Relaxed structures: Fm-3m GeTe(111) on Cmc21 Rb2S3(110)

6 cells of GeTe(111) on 2 of Rb2S3(110), with [1-21] along [001]; the film is strained by +4.9% and +1.3% in the plane and −2.5% along its normal. The learned potential PET-MAD placed the film on the substrate, for up to three pairs of terminations. DFT then relaxed up to 6 Å on each side of the interface, with the rest of the substrate held and the rest of the film rigid, and the same atoms of each slab alone.

The interface (42 Ge, 24 Rb, 36 S and 42 Te atoms), relaxed in r2SCAN+rVV10:
144
Lattice="0 7.6384 0 -12.7751 0 0 0 0 56" pbc="T T F"
Rb -12.03 0.175 7.121
Rb -5.642 0.175 7.121
S -8.827 0.984 7.087
S -2.44 0.984 7.087
S -9.932 2.272 8.282
S -3.544 2.272 8.282
Rb -9.125 5.792 8.909
Rb -2.737 5.792 8.909
S -12.306 5.084 9.147
S -5.918 5.084 9.147
S -10.532 1.218 9.984
S -4.144 1.218 9.984
Rb -7.321 2.099 10.122
Rb -0.934 2.099 10.122
S -6.495 6.232 10.796
S -0.108 6.232 10.796
S -7.848 5.061 11.881
S -1.461 5.061 11.881
Rb -11.044 3.839 12.152
Rb -4.657 3.839 12.152
Rb -9.841 0.02 13.018
Rb -3.453 0.02 13.018
S -6.624 1.253 13.277
S -0.236 1.253 13.277
S -7.967 2.417 14.367
S -1.579 2.417 14.367
Rb -7.115 5.951 14.98
Rb -0.728 5.951 14.98
S -10.283 5.072 15.241
S -3.895 5.072 15.241
S -8.575 1.253 15.987
S -2.187 1.253 15.987
Rb -11.742 2.132 16.248
Rb -5.355 2.132 16.248
S -10.891 6.236 16.861
S -4.503 6.236 16.861
S -12.234 5.072 17.951
S -5.846 5.072 17.951
Rb -9.017 3.839 18.209
Rb -2.629 3.839 18.209
Rb -7.835 0.038 19.062
Rb -1.44 0.077 19.097
S -10.976 1.307 19.429
S -4.631 1.258 19.383
S -5.996 2.433 20.449
S -12.351 2.465 20.512
Rb -11.564 6.023 21.046
Rb -5.183 5.926 21.078
S -8.357 4.987 21.235
S -1.937 5.051 21.181
S -6.653 1.258 22.048
S -0.195 1.291 22.134
Rb -3.423 1.919 22.465
Rb -9.813 2.09 22.512
S -8.788 6.371 22.697
S -2.58 6.123 22.855
S -3.791 4.848 23.946
Rb -0.499 4.091 24.146
S -10.073 5.345 24.065
Rb -6.948 4.046 24.206
Ge -9.927 7.311 25.465
Ge -5.557 0.07 25.677
Ge -1.338 0.18 25.73
Te -11.99 6.485 27.042
Te -7.762 6.488 27.018
Te -5.563 2.394 27.091
Te -9.863 2.64 27.093
Te -3.424 6.534 27.094
Te -1.357 2.466 27.195
Ge -7.821 1.336 28.566
Ge -11.877 1.366 28.621
Ge -3.472 1.232 28.684
Ge -9.843 4.886 28.847
Ge -5.599 5.193 29.052
Ge -1.387 5.168 29.073
Te -7.711 3.888 30.449
Te -11.992 3.898 30.463
Te -3.482 3.916 30.467
Te -5.599 7.576 30.519
Te -1.344 7.585 30.531
Te -9.851 0.017 30.552
Ge -9.858 2.534 32.165
Ge -5.6 2.534 32.165
Ge -1.341 2.534 32.165
Ge -11.987 6.353 32.165
Ge -7.729 6.353 32.165
Ge -3.47 6.353 32.165
Te -11.987 1.26 33.838
Te -7.729 1.26 33.838
Te -3.47 1.26 33.838
Te -9.858 5.08 33.838
Te -5.6 5.08 33.838
Te -1.341 5.08 33.838
Ge -11.987 3.807 35.511
Ge -7.729 3.807 35.511
Ge -3.47 3.807 35.511
Ge -9.858 7.626 35.511
Ge -5.6 7.626 35.511
Ge -1.341 7.626 35.511
Te -9.858 2.534 37.184
Te -5.6 2.534 37.184
Te -1.341 2.534 37.184
Te -11.987 6.353 37.184
Te -7.729 6.353 37.184
Te -3.47 6.353 37.184
Ge -11.987 1.26 38.858
Ge -7.729 1.26 38.858
Ge -3.47 1.26 38.858
Ge -9.858 5.08 38.858
Ge -5.6 5.08 38.858
Ge -1.341 5.08 38.858
Te -11.987 3.807 40.531
Te -7.729 3.807 40.531
Te -3.47 3.807 40.531
Te -9.858 7.626 40.531
Te -5.6 7.626 40.531
Te -1.341 7.626 40.531
Ge -9.858 2.534 42.204
Ge -5.6 2.534 42.204
Ge -1.341 2.534 42.204
Ge -11.987 6.353 42.204
Ge -7.729 6.353 42.204
Ge -3.47 6.353 42.204
Te -9.859 5.153 43.852
Te -5.6 5.153 43.852
Te -1.342 5.153 43.852
Te -11.984 1.157 43.97
Te -7.726 1.157 43.97
Te -3.467 1.157 43.97
Ge -9.853 7.474 45.39
Ge -5.595 7.474 45.39
Ge -1.336 7.474 45.39
Ge -11.98 3.694 45.91
Ge -7.721 3.694 45.91
Ge -3.463 3.694 45.91
Te -9.854 2.568 47.405
Te -5.595 2.568 47.405
Te -1.337 2.568 47.405
Te -11.975 6.176 47.444
Te -7.717 6.176 47.444
Te -3.459 6.176 47.444
Ge -9.849 4.938 48.803
Ge -5.591 4.938 48.803
Ge -1.332 4.938 48.803

The strained slab of Fm-3m GeTe(111) alone (42 Ge and 42 Te atoms), relaxed in r2SCAN+rVV10:
84
Lattice="0 7.6384 0 -12.7751 0 0 0 0 38.4" pbc="T T F"
Ge -9.88 0.08 7.77
Ge -5.621 0.079 7.769
Ge -1.363 0.076 7.767
Te -9.879 2.438 9.095
Te -5.623 2.438 9.095
Te -1.363 2.433 9.095
Te -12.008 6.448 9.094
Te -7.75 6.449 9.094
Te -3.492 6.448 9.094
Ge -12.008 1.309 10.599
Ge -7.751 1.31 10.599
Ge -3.494 1.308 10.599
Ge -9.881 5.2 11.063
Ge -5.622 5.2 11.064
Ge -1.364 5.2 11.063
Te -12.01 3.843 12.471
Te -7.751 3.843 12.472
Te -3.492 3.843 12.472
Te -9.88 7.557 12.545
Te -5.621 7.557 12.545
Te -1.363 7.557 12.543
Ge -9.88 2.514 14.182
Ge -5.622 2.514 14.182
Ge -1.364 2.514 14.182
Ge -12.01 6.333 14.182
Ge -7.751 6.333 14.182
Ge -3.493 6.333 14.182
Te -12.01 1.24 15.855
Te -7.751 1.24 15.855
Te -3.493 1.24 15.855
Te -9.88 5.06 15.855
Te -5.622 5.06 15.855
Te -1.364 5.06 15.855
Ge -12.01 3.787 17.528
Ge -7.751 3.787 17.528
Ge -3.493 3.787 17.528
Ge -9.88 7.606 17.528
Ge -5.622 7.606 17.528
Ge -1.364 7.606 17.528
Te -9.88 2.514 19.201
Te -5.622 2.514 19.201
Te -1.364 2.514 19.201
Te -12.01 6.333 19.201
Te -7.751 6.333 19.201
Te -3.493 6.333 19.201
Ge -12.01 1.24 20.875
Ge -7.751 1.24 20.875
Ge -3.493 1.24 20.875
Ge -9.88 5.06 20.875
Ge -5.622 5.06 20.875
Ge -1.364 5.06 20.875
Te -12.01 3.787 22.548
Te -7.751 3.787 22.548
Te -3.493 3.787 22.548
Te -9.88 7.606 22.548
Te -5.622 7.606 22.548
Te -1.364 7.606 22.548
Ge -9.88 2.514 24.221
Ge -5.622 2.514 24.221
Ge -1.364 2.514 24.221
Ge -12.01 6.333 24.221
Ge -7.751 6.333 24.221
Ge -3.493 6.333 24.221
Te -9.881 5.133 25.87
Te -5.623 5.133 25.87
Te -1.364 5.133 25.87
Te -12.006 1.137 25.987
Te -7.748 1.137 25.987
Te -3.49 1.137 25.987
Ge -9.875 7.454 27.407
Ge -5.617 7.454 27.407
Ge -1.359 7.454 27.407
Ge -12.002 3.674 27.927
Ge -7.744 3.674 27.927
Ge -3.485 3.674 27.927
Te -9.876 2.548 29.422
Te -5.618 2.548 29.422
Te -1.359 2.548 29.422
Te -11.998 6.156 29.462
Te -7.739 6.156 29.462
Te -3.481 6.156 29.462
Ge -9.871 4.918 30.821
Ge -5.613 4.918 30.821
Ge -1.355 4.918 30.821
